Relaxed structures from a DFT study of one added water molecule (whole or as two hydroxyls) in amorphous In-Ga-Zn oxide (In:Ga:Zn = 10:1:1)

They can include metastable forms and reference structures, such as a clean host or a free molecule. Learned potentials proposed many of the starting structures, and made any amorphous part.

A periodic cell (Ga6H2In60O106Zn6), relaxed in r2SCAN:
180
Lattice="13.4252 0 0 0 13.4252 0 0 0 13.4252" pbc="T T T"
O 6.988 5.66 0.054
O 5.753 0.272 0.175
In 10.476 3.252 0.19
O 11.432 12.367 0.162
O 12.44 3.881 0.308
O 5.578 8.099 0.328
O 6.948 10.622 0.502
In 0.454 2.313 0.558
O 1.828 0.376 0.693
In 9.065 5.986 0.716
O 0.699 6.214 0.678
O 9.91 1.373 0.791
O 2.815 9.17 0.762
In 2.527 7.097 1.017
In 3.905 13.151 1.118
O 11.037 6.819 1.157
In 6.11 2.216 1.258
In 7.227 12.571 1.35
In 12.205 10.74 1.545
O 0.837 11.044 1.507
O 3.796 5.503 1.637
O 4.109 1.893 1.675
In 5.793 6.076 1.672
O 9.447 4.195 1.782
O 10.438 9.628 1.782
In 3.015 3.601 1.903
In 12.788 5.191 1.903
In 5.695 9.723 1.937
In 11.04 0.201 2.021
O 12.928 1.275 2.156
O 0.994 3.64 2.258
O 5.386 11.96 2.332
O 7.187 1.024 2.512
O 6.196 4.03 2.495
O 9.024 12.414 2.554
In 0.877 13.042 2.626
O 8.012 6.352 2.662
In 2.278 9.98 2.72
O 2.787 12.155 2.832
O 5.654 7.604 3.047
O 2.218 7.707 3.029
In 11.028 7.834 2.982
O 12.262 12.237 3.013
O 7.358 9.651 3.22
In 8.122 4.325 3.356
In 9.237 10.48 3.401
O 12.608 6.522 3.539
O 12.603 9.259 3.462
O 4.243 9.798 3.561
O 11.901 3.86 3.677
Ga 7.567 7.859 3.665
O 1.688 1.118 3.907
In 8.501 0.621 3.969
In 0.183 2.56 3.951
O 10.564 0.922 4.054
H 12.374 9.921 4.135
Zn 5.235 4.138 4.214
O 9.479 8.372 4.212
In 4.327 11.946 4.228
O 3.489 3.36 4.283
In 3.93 7.779 4.359
In 0.642 7.854 4.527
Zn 10.69 2.784 4.715
O 1.652 9.677 4.715
O 8.707 2.806 4.789
O 4.653 0.59 4.901
Ga 3.138 1.629 4.912
O 4.478 5.756 5.04
O 10.273 11.344 4.979
O 0.802 4.239 5.1
In 11.685 12.87 5.149
O 6.872 4.623 5.229
In 12.421 5.25 5.317
O 7.182 7.593 5.447
O 0.185 12.313 5.362
In 2.603 4.962 5.645
O 2.284 7.089 5.713
O 12.663 1.427 5.819
O 7.912 13.227 5.75
O 5.372 11.417 5.935
O 13.118 6.992 6.198
O 8.092 9.993 6.233
Ga 7.785 3.441 6.337
In 6.021 0.257 6.438
O 11.097 3.958 6.396
O 4.62 8.145 6.409
In 6.152 9.523 6.383
In 1.082 10.701 6.387
O 2.676 12.221 6.361
O 2.253 1.842 6.543
In 5.947 6.25 6.503
O 10.534 6.84 6.476
In 8.968 8.167 6.513
In 9.074 11.688 6.67
In 0.983 0.205 6.805
O 12.724 9.628 6.897
O 6.717 2.179 7.153
Ga 11.925 8.007 7.271
In 12.194 2.539 7.536
O 10.905 12.45 7.468
O 8.504 4.573 7.584
In 2.771 7.81 7.603
In 3.954 11.3 7.707
O 2.7 5.06 7.752
O 0.124 4.071 7.878
In 10.416 5.379 7.946
O 7.081 7.483 8.023
O 2.373 9.846 8.018
O 10.273 9.086 8.075
Zn 12.023 10.972 8.123
O 5.692 4.917 8.241
O 0.446 12.009 8.159
O 5.211 12.972 8.206
In 1.923 3.004 8.3
O 5.654 10.14 8.417
O 8.336 12.058 8.616
O 0.346 1.493 8.74
O 12.196 6.959 8.81
O 10.839 1.712 8.906
O 3.816 2.374 8.857
In 5.934 2.875 9.006
In 0.482 5.614 9.102
In 7.548 5.739 9.187
O 4.121 7.291 9.238
Zn 6.561 11.785 9.183
In 9.864 13.29 9.179
O 1.46 7.446 9.329
In 3.929 5.188 9.492
O 11.023 4.275 9.608
O 9.437 6.558 9.615
In 4.04 0.474 9.732
In 5.936 8.429 9.661
In 1.306 11.012 9.758
O 12.602 10.223 9.922
O 3.357 11.816 9.904
In 9.616 8.712 10.03
O 5.889 1.232 10.238
O 7.637 3.792 10.155
In 9.564 2.913 10.323
O 2.005 4.358 10.307
In 12.489 1.349 10.446
In 13.088 8.206 10.447
O 8.774 0.953 10.694
O 7.633 9.108 10.733
O 11.32 12.959 10.707
O 6.416 6.491 10.843
In 2.962 8.004 10.9
O 4.76 3.948 10.963
In 10.985 5.804 11.053
O 13.155 5.999 11.112
O 6.141 11.833 11.101
O 4.573 9.322 11.195
O 1.428 9.369 11.229
O 11.168 7.878 11.325
O 2.957 1.029 11.39
Ga 4.427 11.16 11.415
Zn 3.134 2.96 11.541
O 10.968 2.199 11.749
O 9.936 10.272 11.665
In 11.954 11.233 11.74
O 0.761 11.978 11.687
In 6.921 0.671 11.867
In 6.564 4.412 11.909
O 0.25 1.363 12.101
In 7.857 10.731 12.1
Ga 1.631 0.113 12.277
In 1.217 5.191 12.339
O 2.834 6.585 12.337
In 10.112 0.27 12.431
O 9.717 4.804 12.366
Zn 7.032 7.537 12.395
O 3.384 11.758 12.829
O 8.294 12.721 12.802
O 7.043 2.629 12.876
O 12.535 9.707 13.109
In 1.609 10.461 13.056
O 2.152 3.482 13.174
O 8.749 7.815 13.176
H 4.856 8.415 13.185
In 10.619 8.67 13.232

A periodic cell (Ga6H2In60O106Zn6), relaxed in HSE06:
180
Lattice="13.4252 0 0 0 13.4252 0 0 0 13.4252" pbc="T T T"
O 6.968 5.654 0.072
O 5.766 0.276 0.156
In 10.461 3.255 0.185
O 11.43 12.367 0.158
O 12.41 3.891 0.33
O 5.574 8.113 0.347
In 0.431 2.353 0.515
O 6.981 10.617 0.489
O 1.871 0.373 0.648
In 9.06 5.98 0.738
O 0.713 6.194 0.695
O 9.928 1.368 0.76
O 2.775 9.153 0.79
In 2.52 7.095 1.049
In 3.929 13.141 1.074
O 11.021 6.829 1.186
In 6.117 2.223 1.258
In 7.241 12.572 1.306
In 12.227 10.749 1.549
O 0.856 11.059 1.494
O 4.118 1.91 1.635
O 3.799 5.493 1.637
In 5.799 6.042 1.704
O 9.412 4.176 1.765
O 10.463 9.644 1.795
In 3.011 3.595 1.864
In 12.781 5.197 1.909
In 5.737 9.71 1.92
In 11.076 0.203 1.974
O 12.948 1.279 2.08
O 1.007 3.638 2.235
O 5.415 11.949 2.286
O 7.181 1.017 2.488
O 6.215 4.016 2.523
O 8.997 12.394 2.515
In 0.921 13.08 2.53
O 8.043 6.332 2.7
In 2.286 9.996 2.73
O 2.82 12.169 2.817
In 11.047 7.852 2.991
O 12.327 12.265 3.007
O 5.681 7.573 3.061
O 2.242 7.713 3.061
O 7.376 9.628 3.213
In 8.147 4.307 3.378
O 12.625 9.265 3.443
In 9.238 10.489 3.374
O 12.626 6.54 3.529
O 4.259 9.785 3.515
O 11.911 3.878 3.663
Ga 7.586 7.844 3.683
In 8.495 0.602 3.925
O 10.529 0.893 3.941
O 1.652 1.12 3.878
In 0.188 2.585 3.926
H 12.413 9.922 4.117
Zn 5.239 4.109 4.24
O 9.504 8.4 4.214
In 4.411 11.932 4.152
O 3.494 3.328 4.332
In 3.96 7.772 4.357
In 0.665 7.869 4.535
O 1.61 9.728 4.711
Zn 10.774 2.713 4.758
O 8.762 2.815 4.814
O 4.596 0.547 4.93
Ga 3.082 1.596 4.926
O 4.492 5.752 5.043
O 10.229 11.416 4.95
O 0.814 4.247 5.098
In 11.672 12.913 5.089
O 6.886 4.607 5.244
In 12.438 5.259 5.29
O 7.218 7.605 5.471
In 2.616 4.968 5.629
O 0.106 12.392 5.565
O 12.418 1.583 5.693
O 2.298 7.096 5.729
O 7.842 13.224 5.683
O 5.299 11.367 5.92
O 13.107 7.006 6.165
Ga 7.809 3.433 6.346
O 8.084 10.022 6.288
In 5.995 0.279 6.443
O 11.133 4.053 6.435
O 4.638 8.136 6.393
In 6.154 9.519 6.401
In 1.055 10.71 6.419
O 2.158 1.813 6.534
In 5.971 6.245 6.497
O 10.526 6.886 6.512
In 9.003 8.227 6.5
O 2.601 12.232 6.523
In 9.045 11.748 6.645
O 12.721 9.628 6.913
In 0.993 0.157 7.006
O 6.72 2.177 7.157
Ga 11.941 8.003 7.278
In 12.192 2.575 7.519
O 10.862 12.431 7.501
O 8.516 4.553 7.608
In 2.789 7.813 7.607
O 2.736 5.006 7.72
In 3.949 11.273 7.722
O 0.148 4.05 7.942
In 10.406 5.407 7.953
O 7.047 7.457 8.04
O 2.37 9.822 8.019
O 10.278 9.099 8.114
O 5.705 4.901 8.236
Zn 11.989 10.948 8.154
O 5.196 12.958 8.188
In 1.944 3.006 8.268
O 0.402 11.966 8.279
O 5.647 10.124 8.42
O 8.287 12.168 8.56
O 0.322 1.475 8.712
O 3.814 2.335 8.83
O 12.22 6.962 8.816
O 10.859 1.721 8.899
In 5.933 2.868 9.007
In 0.48 5.608 9.134
In 7.549 5.728 9.19
O 4.119 7.273 9.238
Zn 6.555 11.782 9.17
In 9.859 13.303 9.175
O 1.469 7.427 9.338
In 3.94 5.18 9.457
O 11.004 4.297 9.616
O 9.429 6.559 9.622
In 4.049 0.452 9.727
In 5.943 8.413 9.664
In 1.314 10.971 9.801
O 3.365 11.798 9.916
In 9.617 8.697 10.046
O 12.591 10.187 9.972
O 5.885 1.222 10.231
O 7.637 3.789 10.166
In 9.568 2.92 10.304
O 2.028 4.389 10.3
In 12.463 1.338 10.43
In 13.08 8.189 10.46
O 8.781 0.975 10.681
O 7.636 9.101 10.73
O 11.304 12.951 10.715
O 4.765 3.948 10.932
O 6.435 6.478 10.854
In 2.962 7.985 10.896
In 10.973 5.802 11.065
O 13.154 5.995 11.127
O 6.151 11.801 11.087
O 1.437 9.35 11.25
O 4.572 9.292 11.177
O 2.935 1.027 11.347
O 11.162 7.861 11.344
Ga 4.446 11.129 11.401
Zn 3.123 2.964 11.505
O 10.961 2.207 11.733
O 9.925 10.258 11.673
In 11.935 11.215 11.749
O 0.78 11.965 11.709
In 6.93 0.705 11.857
In 6.55 4.429 11.902
O 0.235 1.373 12.072
In 7.859 10.733 12.083
Ga 1.611 0.13 12.247
In 1.241 5.224 12.339
In 10.109 0.277 12.413
O 9.728 4.822 12.39
O 2.832 6.61 12.364
Zn 7.033 7.527 12.418
O 3.437 11.707 12.839
O 8.29 12.734 12.76
O 7 2.646 12.868
O 2.132 3.489 13.143
O 12.499 9.71 13.13
In 1.648 10.468 13.062
O 8.752 7.802 13.203
H 4.851 8.412 13.205
In 10.609 8.664 13.25

A periodic cell (Ga6In60O105Zn6), relaxed in r2SCAN:
177
Lattice="13.4252 0 0 0 13.4252 0 0 0 13.4252" pbc="T T T"
O 6.921 5.823 0.014
O 5.78 0.282 0.204
In 10.441 3.281 0.21
O 11.442 12.424 0.159
O 12.409 3.921 0.311
In 0.436 2.37 0.54
O 6.772 10.575 0.477
O 1.878 0.424 0.687
O 0.767 6.237 0.684
O 9.902 1.396 0.814
In 9.053 6.047 0.775
O 2.961 9.226 0.847
In 2.594 7.144 1.038
O 11.024 6.852 1.147
In 3.928 13.174 1.154
In 6.146 2.2 1.294
In 7.226 12.56 1.381
O 0.922 11.109 1.466
O 3.841 5.492 1.61
O 4.138 1.915 1.707
In 12.344 10.596 1.718
O 9.421 4.24 1.804
In 5.849 5.967 1.777
O 10.429 9.685 1.781
In 3.019 3.609 1.864
In 12.814 5.227 1.879
In 11.068 0.176 1.988
O 12.943 1.301 2.123
In 5.622 9.903 2.096
O 1.006 3.666 2.249
O 5.385 12.046 2.427
O 7.22 1.024 2.553
O 6.248 3.987 2.559
O 9.024 12.399 2.553
In 0.902 13.094 2.565
O 7.905 6.332 2.693
O 5.557 7.786 2.712
In 2.249 10.006 2.77
O 2.787 12.186 2.849
O 2.251 7.718 3.035
In 11.147 7.894 2.976
O 12.327 12.264 3.005
O 12.809 9.118 3.17
O 7.364 9.726 3.269
In 8.175 4.297 3.428
In 9.293 10.485 3.418
O 12.604 6.435 3.553
Ga 7.636 7.93 3.608
O 11.901 3.813 3.704
O 4.227 9.88 3.728
O 1.704 1.143 3.912
In 0.189 2.569 3.936
In 8.539 0.575 3.996
O 10.594 0.895 4.031
O 9.494 8.344 4.154
O 3.506 3.398 4.325
Zn 5.27 4.096 4.278
In 3.92 7.828 4.348
In 4.178 12.034 4.38
In 0.591 7.912 4.469
Zn 10.74 2.725 4.77
O 8.749 2.791 4.847
O 1.703 9.668 4.766
O 4.662 0.665 4.949
Ga 3.132 1.675 4.942
O 4.526 5.822 4.932
O 10.267 11.384 4.998
O 0.827 4.208 5.138
In 11.731 12.839 5.105
O 6.901 4.616 5.282
In 12.45 5.234 5.32
O 7.105 7.65 5.346
O 0.219 12.325 5.419
In 2.621 5.016 5.602
O 2.268 7.107 5.708
O 12.649 1.435 5.829
O 7.979 13.253 5.817
O 5.447 11.515 5.941
O 13.073 7.038 6.152
In 6.144 9.587 6.243
O 8.112 9.988 6.234
O 2.752 12.183 6.288
In 6.065 0.269 6.449
Ga 7.826 3.425 6.387
O 11.127 3.983 6.435
O 4.63 8.171 6.405
In 1.096 10.697 6.408
In 5.938 6.285 6.471
O 10.494 6.861 6.515
In 8.91 8.143 6.545
O 2.265 1.818 6.584
In 9.118 11.666 6.714
In 0.974 0.222 6.835
O 12.801 9.631 7.038
O 6.74 2.181 7.199
Ga 11.917 8.035 7.273
O 10.944 12.439 7.521
In 12.209 2.551 7.552
O 8.591 4.514 7.64
In 2.767 7.841 7.591
O 2.749 5.052 7.711
In 3.993 11.313 7.725
O 0.132 4.101 7.913
In 10.485 5.407 7.992
O 7.152 7.453 7.953
O 2.416 9.872 8.046
O 10.283 9.118 8.061
O 5.724 4.924 8.206
Zn 12.082 11.01 8.19
O 0.535 12.034 8.194
O 5.235 12.997 8.228
In 1.936 3.037 8.287
O 5.717 10.153 8.348
O 8.381 12.025 8.658
O 0.343 1.522 8.756
O 12.203 6.975 8.818
O 10.833 1.727 8.919
O 3.819 2.401 8.888
In 5.939 2.882 9.035
In 0.49 5.647 9.131
In 7.594 5.706 9.136
O 4.154 7.307 9.203
Zn 6.59 11.793 9.171
In 9.897 13.275 9.21
O 1.491 7.469 9.35
In 3.961 5.208 9.452
In 5.971 8.453 9.575
In 4.05 0.487 9.745
O 11.041 4.295 9.67
O 9.443 6.586 9.667
In 1.358 11.022 9.8
O 3.411 11.826 9.922
In 9.701 8.768 10.019
O 12.646 10.254 9.993
O 7.642 3.794 10.185
O 5.883 1.258 10.293
In 9.561 2.907 10.309
O 2.039 4.421 10.306
In 12.479 1.383 10.464
In 13.126 8.233 10.486
O 8.784 0.934 10.727
O 7.676 9.072 10.717
O 11.355 12.976 10.73
O 6.445 6.479 10.754
In 3.046 8.031 10.904
O 4.782 3.988 10.953
In 10.999 5.822 11.109
O 13.18 6.04 11.141
O 4.655 9.346 11.12
O 6.213 11.836 11.099
O 1.499 9.38 11.272
O 2.956 1.063 11.384
O 11.188 7.901 11.353
Ga 4.503 11.163 11.43
Zn 3.152 2.99 11.513
O 9.939 10.291 11.683
O 0.823 11.997 11.718
O 10.947 2.234 11.768
In 12.011 11.28 11.827
In 6.94 0.66 11.892
In 6.566 4.432 11.937
Zn 7.434 7.434 12.044
O 0.25 1.394 12.108
In 7.857 10.704 12.141
Ga 1.64 0.158 12.283
In 1.29 5.252 12.334
O 9.684 4.883 12.427
O 2.906 6.635 12.363
In 10.111 0.279 12.455
O 3.479 11.774 12.845
O 7.054 2.661 12.91
O 8.293 12.689 12.86
In 1.738 10.486 13.077
O 2.165 3.504 13.156
O 12.558 9.727 13.156
O 8.73 7.918 13.271
In 10.654 8.721 13.262

A periodic cell (Ga6H2In60O106Zn6), relaxed in r2SCAN:
180
Lattice="13.4252 0 0 0 13.4252 0 0 0 13.4252" pbc="T T T"
O 7.077 5.578 0.012
O 5.8 0.294 0.235
In 10.447 3.234 0.212
O 11.441 12.396 0.17
O 12.404 3.899 0.317
In 0.465 2.387 0.541
O 0.789 6.247 0.614
O 1.867 0.436 0.7
In 9.103 6.009 0.734
O 9.866 1.352 0.824
O 2.977 9.245 0.815
In 2.585 7.169 1.025
O 11.051 6.85 1.121
In 3.926 13.219 1.166
In 6.161 2.279 1.252
O 0.928 11.114 1.448
In 7.263 12.761 1.506
O 3.858 5.534 1.559
In 5.873 6.054 1.64
O 4.16 1.955 1.669
In 12.342 10.597 1.686
In 3.038 3.652 1.846
O 9.476 4.223 1.815
In 12.824 5.251 1.829
O 10.43 9.686 1.76
In 11.087 0.196 2.005
O 12.956 1.31 2.123
In 5.569 9.9 2.064
O 1.022 3.696 2.239
O 5.479 12.008 2.345
O 6.228 4.053 2.497
O 7.238 1.177 2.611
O 7.93 6.347 2.625
O 9.014 12.45 2.63
In 0.902 13.084 2.588
In 2.236 10.008 2.744
O 5.589 7.782 2.779
O 2.832 12.202 2.823
O 7.472 9.685 2.898
O 2.256 7.736 3.01
In 11.142 7.897 2.957
O 12.316 12.255 2.985
O 12.814 9.111 3.138
In 8.156 4.315 3.379
In 9.313 10.493 3.417
O 12.608 6.431 3.523
Ga 7.599 7.94 3.528
O 11.917 3.805 3.707
O 4.21 9.895 3.7
O 1.719 1.151 3.896
In 0.206 2.577 3.92
In 8.562 0.659 4.056
O 10.624 0.911 4.054
O 9.485 8.355 4.136
Zn 5.26 4.138 4.207
O 3.511 3.399 4.302
In 3.933 7.823 4.329
In 0.59 7.907 4.447
In 4.095 12.001 4.454
O 1.7 9.667 4.739
Zn 10.748 2.746 4.783
O 8.756 2.814 4.83
O 4.658 0.634 4.929
Ga 3.149 1.678 4.929
O 4.516 5.816 4.936
O 10.286 11.367 5.004
O 0.838 4.19 5.149
In 11.74 12.829 5.116
O 6.898 4.625 5.224
In 12.46 5.22 5.299
O 7.107 7.673 5.288
O 0.257 12.331 5.309
In 2.629 5.003 5.607
O 2.269 7.097 5.663
O 7.978 13.26 5.828
O 12.667 1.403 5.873
O 5.435 11.492 5.95
O 13.096 7.009 6.136
O 8.094 10.004 6.087
O 2.739 12.166 6.246
In 6.138 9.576 6.336
In 6.053 0.239 6.445
Ga 7.795 3.436 6.351
O 11.149 3.96 6.439
In 5.962 6.286 6.432
O 4.63 8.159 6.379
In 8.929 8.157 6.435
In 1.057 10.689 6.372
O 10.501 6.846 6.474
O 2.287 1.799 6.578
In 9.091 11.651 6.703
In 0.972 0.208 6.796
O 12.744 9.609 6.954
O 6.716 2.182 7.157
Ga 11.912 7.999 7.232
In 2.765 7.845 7.536
O 10.906 12.422 7.504
In 12.2 2.526 7.588
O 8.57 4.559 7.559
O 2.733 5.054 7.72
In 3.944 11.341 7.76
O 0.142 4.066 7.932
O 7.14 7.465 7.915
In 10.476 5.386 7.963
O 10.242 9.104 8.028
O 2.376 9.851 7.982
Zn 12.017 10.956 8.138
O 0.423 12.009 8.087
O 5.721 4.9 8.171
O 5.281 12.991 8.24
In 1.94 3.009 8.282
O 5.689 10.138 8.378
O 8.36 11.963 8.665
O 0.338 1.498 8.781
O 12.195 6.954 8.786
O 10.8 1.669 8.934
O 3.797 2.381 8.93
In 5.915 2.837 9.006
In 0.52 5.65 9.089
In 7.59 5.688 9.094
O 4.142 7.316 9.172
Zn 6.553 11.77 9.21
In 9.885 13.204 9.225
O 1.462 7.499 9.296
In 3.994 5.217 9.447
O 11.041 4.24 9.633
O 9.453 6.532 9.623
In 5.966 8.425 9.584
O 3.15 12.005 9.639
In 1.289 11.088 9.75
In 4.031 0.445 9.782
In 9.662 8.695 9.982
O 12.612 10.256 9.956
O 7.678 3.725 10.105
O 5.876 1.24 10.306
In 9.572 2.846 10.328
O 2.083 4.469 10.316
In 12.471 1.341 10.478
In 13.095 8.235 10.453
O 6.446 6.409 10.712
O 7.67 9.012 10.716
O 11.352 12.938 10.742
O 8.783 0.814 10.801
In 2.972 8.12 10.782
O 4.815 3.974 10.943
In 11.033 5.779 11.064
O 13.21 6.047 11.107
O 4.611 9.371 11.076
O 1.434 9.417 11.246
O 6.287 11.818 11.16
O 11.166 7.867 11.322
O 3.03 1.062 11.483
Zn 3.202 2.981 11.52
O 9.945 10.258 11.674
O 0.821 12.026 11.73
O 10.936 2.168 11.785
In 12.017 11.254 11.823
In 6.921 0.556 11.887
In 6.645 4.323 11.874
O 0.273 1.434 12.096
Zn 7.282 7.364 12.145
In 7.906 10.611 12.147
Ga 4.922 10.895 12.088
Ga 1.644 0.189 12.286
In 1.371 5.285 12.273
O 2.994 6.732 12.306
O 9.742 4.831 12.394
In 10.079 0.203 12.488
H 4.596 7.242 12.721
O 7.134 2.563 12.87
O 3.535 11.772 12.914
In 1.759 10.523 13.041
O 8.263 12.53 13.019
O 2.195 3.537 13.147
O 12.546 9.7 13.138
O 5.389 7.602 13.207
H 5.371 8.59 13.173
In 10.646 8.688 13.24
O 8.701 7.905 13.258
O 6.136 10.175 13.402

A periodic cell (Ga6H2In60O106Zn6), relaxed in HSE06:
180
Lattice="13.4252 0 0 0 13.4252 0 0 0 13.4252" pbc="T T T"
O 7.071 5.562 0.026
In 10.428 3.233 0.24
O 11.425 12.409 0.178
O 5.801 0.314 0.258
O 12.364 3.946 0.313
In 0.422 2.46 0.441
O 0.851 6.321 0.488
O 1.948 0.439 0.669
In 9.101 5.992 0.73
O 2.981 9.262 0.818
O 9.885 1.351 0.854
In 2.64 7.207 0.99
O 11.068 6.846 1.114
In 3.954 13.196 1.157
In 6.189 2.3 1.277
O 3.905 5.553 1.439
O 0.954 11.118 1.434
In 3.069 3.693 1.474
In 7.256 12.762 1.523
O 4.179 2.026 1.644
In 12.827 5.434 1.646
In 5.918 6.029 1.688
In 12.377 10.585 1.707
O 9.454 4.224 1.813
O 10.456 9.693 1.767
In 11.183 0.221 1.969
O 13.033 1.344 2.027
O 1.106 3.786 2.06
In 5.599 9.873 2.075
O 5.487 11.972 2.304
In 0.974 13.137 2.533
O 7.235 1.177 2.623
O 6.25 4.044 2.559
O 8.976 12.427 2.642
O 7.96 6.333 2.651
In 2.248 10.021 2.744
O 5.598 7.768 2.766
O 2.861 12.221 2.817
O 7.48 9.659 2.921
O 2.285 7.715 2.988
In 11.14 7.886 2.962
O 12.414 12.28 2.968
O 12.826 9.046 3.077
In 8.2 4.302 3.429
In 9.315 10.492 3.4
O 12.602 6.373 3.456
Ga 7.668 7.928 3.562
In 0.35 2.721 3.712
O 4.205 9.872 3.681
O 11.953 3.67 3.803
O 1.709 1.207 3.901
In 8.607 0.677 4.022
O 10.659 0.854 3.964
O 9.513 8.373 4.118
Zn 5.269 4.03 4.271
In 3.964 7.801 4.302
In 0.617 7.879 4.397
In 4.122 11.956 4.459
O 1.58 9.698 4.682
O 8.848 2.806 4.87
O 3.65 3.288 4.853
O 4.567 5.818 4.879
O 4.591 0.567 5.007
Zn 10.9 2.57 4.973
O 10.265 11.362 5.005
Ga 3.057 1.569 5.127
O 0.931 4.236 5.052
In 11.71 12.795 5.057
O 6.95 4.602 5.24
In 12.51 5.154 5.244
O 7.159 7.685 5.315
O 0.204 12.45 5.457
In 2.699 5.025 5.629
O 2.305 7.12 5.662
O 8.01 13.32 5.799
O 5.568 11.511 5.873
O 13.09 6.972 6.036
O 12.237 1.373 6.174
O 8.106 10.018 6.162
O 2.817 11.931 6.151
O 4.668 8.156 6.347
In 6.143 9.598 6.31
In 6.078 0.221 6.428
Ga 7.841 3.413 6.371
In 6.007 6.278 6.39
In 1.048 10.743 6.359
O 11.17 4.091 6.495
O 10.484 6.951 6.506
In 8.914 8.213 6.57
O 2.09 1.582 6.719
In 9.062 11.71 6.7
O 12.755 9.596 6.934
In 0.512 0.3 7.066
O 6.739 2.173 7.178
Ga 11.978 7.973 7.165
In 2.801 7.892 7.512
O 8.583 4.562 7.583
O 10.843 12.333 7.622
O 2.716 5.063 7.722
In 12.03 2.698 7.808
In 3.922 11.314 7.755
O 0.171 4.066 7.908
O 7.166 7.457 7.933
In 10.456 5.471 7.963
O 2.342 9.841 8.011
O 5.733 4.91 8.139
O 10.241 9.166 8.14
In 1.928 3.006 8.233
Zn 11.915 10.82 8.183
O 0.368 11.956 8.156
O 5.23 12.982 8.194
O 5.662 10.129 8.355
O 8.254 12.076 8.617
O 12.233 6.952 8.733
O 0.191 1.557 8.889
O 3.764 2.395 8.926
O 10.684 1.651 9.031
In 5.905 2.833 8.997
In 0.564 5.67 9.022
In 7.59 5.674 9.097
O 4.16 7.338 9.144
Zn 6.49 11.78 9.206
O 1.48 7.506 9.288
In 9.818 13.182 9.271
In 4.016 5.249 9.389
O 11.027 4.218 9.591
O 9.461 6.522 9.642
In 5.988 8.432 9.567
O 3.124 11.997 9.612
In 3.997 0.431 9.719
In 1.279 11.057 9.768
In 9.669 8.682 10.048
O 12.605 10.216 10.011
O 7.66 3.722 10.122
O 5.83 1.225 10.287
O 2.109 4.514 10.262
In 9.528 2.846 10.383
In 13.096 8.209 10.431
In 12.38 1.287 10.558
O 6.468 6.399 10.709
In 2.992 8.155 10.741
O 7.666 9.006 10.735
O 11.276 12.907 10.797
O 8.739 0.807 10.876
O 4.824 3.993 10.871
O 13.213 6.026 11.043
O 4.631 9.377 11.046
In 11.045 5.749 11.05
O 6.285 11.815 11.167
Zn 3.181 2.969 11.323
O 11.186 7.832 11.34
O 1.445 9.408 11.26
O 2.972 1.058 11.391
O 9.925 10.234 11.716
O 0.821 12.015 11.74
O 10.896 2.168 11.827
In 12.009 11.245 11.848
In 6.866 0.571 11.889
In 6.607 4.348 11.866
O 0.239 1.383 12.118
In 7.891 10.62 12.149
Ga 4.932 10.876 12.087
In 1.442 5.366 12.155
Zn 7.278 7.369 12.157
Ga 1.65 0.181 12.276
O 3.049 6.775 12.258
O 9.764 4.819 12.39
In 10.018 0.183 12.535
H 4.646 7.295 12.7
O 7.062 2.586 12.862
O 3.553 11.761 12.897
O 2.159 3.55 12.964
In 1.78 10.529 13.037
O 8.224 12.515 13.043
O 5.432 7.633 13.199
H 5.452 8.622 13.176
O 12.523 9.712 13.163
O 8.737 7.86 13.255
In 10.649 8.691 13.251
O 6.14 10.145 13.396
